Relaxed point defects in As2Se3 (P21/c)

Each is one defect in a periodic cell, named by the atoms that it adds and removes. Nearby atoms may have rearranged, and its site needn't be the most stable one. Unless it was free, the lattice is the bulk crystal's, which may come from another functional.

One interstitial Cd atom (As24CdSe36, charge +2), relaxed in r2SCAN+rVV10:
61
Lattice="0 10.0007 0 0.1046 0 12.0851 12.9803 0 0.0072" pbc="T T T"
Cd 2.173 0.001 0.031
As 3.868 6.612 0.245
As 8.114 6.723 0.202
As 12.452 6.75 0.213
Se 4.536 8.739 1.153
Se 8.74 8.794 1.217
Se 0.101 8.789 1.39
Se 6.227 2.022 1.454
Se 10.599 2.027 1.466
Se 1.95 2.323 1.459
Se 6.586 5.909 1.94
Se 10.955 5.947 1.94
Se 2.326 5.888 1.976
As 10.268 8.053 2.933
As 1.78 7.984 3.022
As 6.063 8.029 2.957
As 9.188 3.048 3.172
As 0.341 3.082 3.248
As 4.854 3.061 3.2
Se 4.205 0.933 4.136
Se 8.61 0.923 4.166
Se 12.907 0.89 4.163
Se 4.617 7.044 4.645
Se 8.895 7.014 4.642
Se 0.332 7.047 4.702
Se 10.784 3.792 4.85
Se 1.96 3.83 4.873
Se 6.426 3.797 4.878
As 2.677 1.752 5.835
As 7.105 1.739 5.893
As 11.39 1.714 5.891
As 10.304 8.244 6.247
As 6.031 8.281 6.243
As 1.76 8.272 6.296
Se 11.007 6.187 7.25
Se 2.476 6.189 7.251
Se 6.606 6.191 7.281
Se 4.104 2.977 7.431
Se 8.524 2.967 7.493
Se 12.79 2.959 7.49
Se 0.223 9.061 7.999
Se 4.529 9.123 7.976
Se 8.8 9.05 7.976
As 4.095 6.931 8.877
As 8.222 6.916 8.95
As 12.561 6.93 8.939
As 2.656 2.037 9.109
As 7.15 1.932 9.205
As 11.353 1.959 9.178
Se 6.492 4.045 10.205
Se 2.096 4.128 10.158
Se 10.811 4.074 10.195
Se 4.329 1.222 10.74
Se 2.48 7.695 10.662
Se 6.827 7.931 10.67
Se 11.178 7.957 10.685
Se 8.68 1.166 10.911
Se 12.889 1.254 10.975
As 9.303 3.234 11.937
As 4.978 3.253 11.924
As 0.546 3.39 11.876

One interstitial Cd atom (As24CdSe36), loosely relaxed in r2SCAN+rVV10:
61
Lattice="0 10.0007 0 0.1046 0 12.0851 12.9803 0 0.0072" pbc="T T T"
As 7.997 6.835 0.121
As 12.299 6.789 0.116
As 3.797 6.905 0.065
Se 6.9 2.4 1.133
Se 0.074 8.79 1.203
Se 8.616 8.882 1.189
Se 4.302 8.91 1.255
Se 1.841 1.989 1.487
Se 10.597 2.092 1.462
Se 2.104 5.923 1.638
Se 10.772 5.948 1.822
Se 6.493 5.965 1.866
Cd 3.644 4.012 2.758
As 10.207 8.067 2.833
As 1.615 7.982 2.9
As 5.876 8.06 2.89
As 5.329 2.091 3.16
As 0.354 2.906 3.215
As 9.255 3.085 3.254
Se 12.851 0.799 4.245
Se 8.739 0.925 4.198
Se 4.498 6.9 4.544
Se 0.189 6.968 4.58
Se 8.844 7.021 4.564
Se 3.915 0.561 4.65
Se 6.306 3.554 4.806
Se 1.955 3.759 4.896
Se 10.889 3.812 4.896
As 7.246 1.689 5.962
As 11.438 1.755 6.005
As 2.526 1.718 6.135
As 5.837 8.235 6.138
As 1.646 8.144 6.2
As 10.245 8.262 6.155
Se 6.538 6.176 7.182
Se 10.872 6.22 7.236
Se 2.236 6.088 7.28
Se 8.623 3.067 7.422
Se 12.906 2.991 7.52
Se 4.109 2.935 7.583
Se 8.683 9.102 7.831
Se 4.342 9.02 7.878
Se 0.122 9.068 7.867
As 3.842 6.898 8.896
As 8.098 6.984 8.851
As 12.446 6.981 8.899
As 11.423 2.033 9.227
As 7.262 2.056 9.158
As 2.834 2.009 9.424
Se 6.695 4.23 10.035
Se 11.037 4.179 10.179
Se 2.183 4.133 10.362
Se 2.463 8.039 10.583
Se 6.714 8.045 10.579
Se 11.045 8.037 10.606
Se 8.923 1.26 10.736
Se 12.946 1.172 10.926
Se 4.554 1.362 10.999
As 0.544 3.246 11.939
As 9.32 3.327 11.893
As 5.327 3.448 11.917

One interstitial Cd atom (As24CdSe36, charge +1, atomic moments summing to 0.5 μB), loosely relaxed in r2SCAN+rVV10:
61
Lattice="0 10.0007 0 0.1046 0 12.0851 12.9803 0 0.0072" pbc="T T T"
Cd 2.169 0.002 0.028
As 3.83 6.569 0.234
As 8.127 6.74 0.178
As 12.441 6.72 0.174
Se 4.516 8.731 1.149
Se 8.784 8.797 1.204
Se 0.121 8.813 1.396
Se 6.251 2.036 1.473
Se 10.585 2.025 1.482
Se 1.975 2.336 1.492
Se 2.285 5.866 1.94
Se 6.602 5.932 1.918
Se 10.94 5.906 1.885
As 10.32 8.028 2.904
As 6.057 8.051 2.933
As 1.788 8.036 2.989
As 9.171 3.039 3.193
As 4.861 3.063 3.204
As 0.386 3.072 3.269
Se 4.225 0.938 4.165
Se 8.591 0.922 4.204
Se 12.893 0.89 4.175
Se 4.631 7.04 4.616
Se 8.93 6.994 4.609
Se 0.331 7.06 4.656
Se 2.002 3.821 4.895
Se 6.418 3.806 4.896
Se 10.759 3.804 4.867
As 2.688 1.737 5.866
As 11.375 1.73 5.911
As 7.084 1.755 5.924
As 10.333 8.236 6.209
As 6.041 8.263 6.222
As 1.745 8.267 6.265
Se 2.437 6.184 7.233
Se 11.003 6.186 7.237
Se 6.65 6.188 7.269
Se 4.105 2.945 7.473
Se 8.486 2.993 7.526
Se 12.781 2.956 7.517
Se 8.822 9.059 7.93
Se 0.207 9.059 7.969
Se 4.525 9.106 7.96
As 4.051 6.926 8.863
As 8.243 6.945 8.943
As 12.554 6.93 8.933
As 2.644 1.97 9.138
As 11.362 1.936 9.2
As 7.099 1.96 9.232
Se 2.146 4.138 10.187
Se 6.481 4.081 10.25
Se 10.811 4.052 10.22
Se 2.46 7.674 10.638
Se 4.313 1.191 10.731
Se 6.834 7.958 10.657
Se 11.159 7.951 10.662
Se 8.635 1.185 10.931
Se 12.905 1.264 10.983
As 0.6 3.433 11.892
As 9.29 3.24 11.962
As 4.975 3.275 11.963
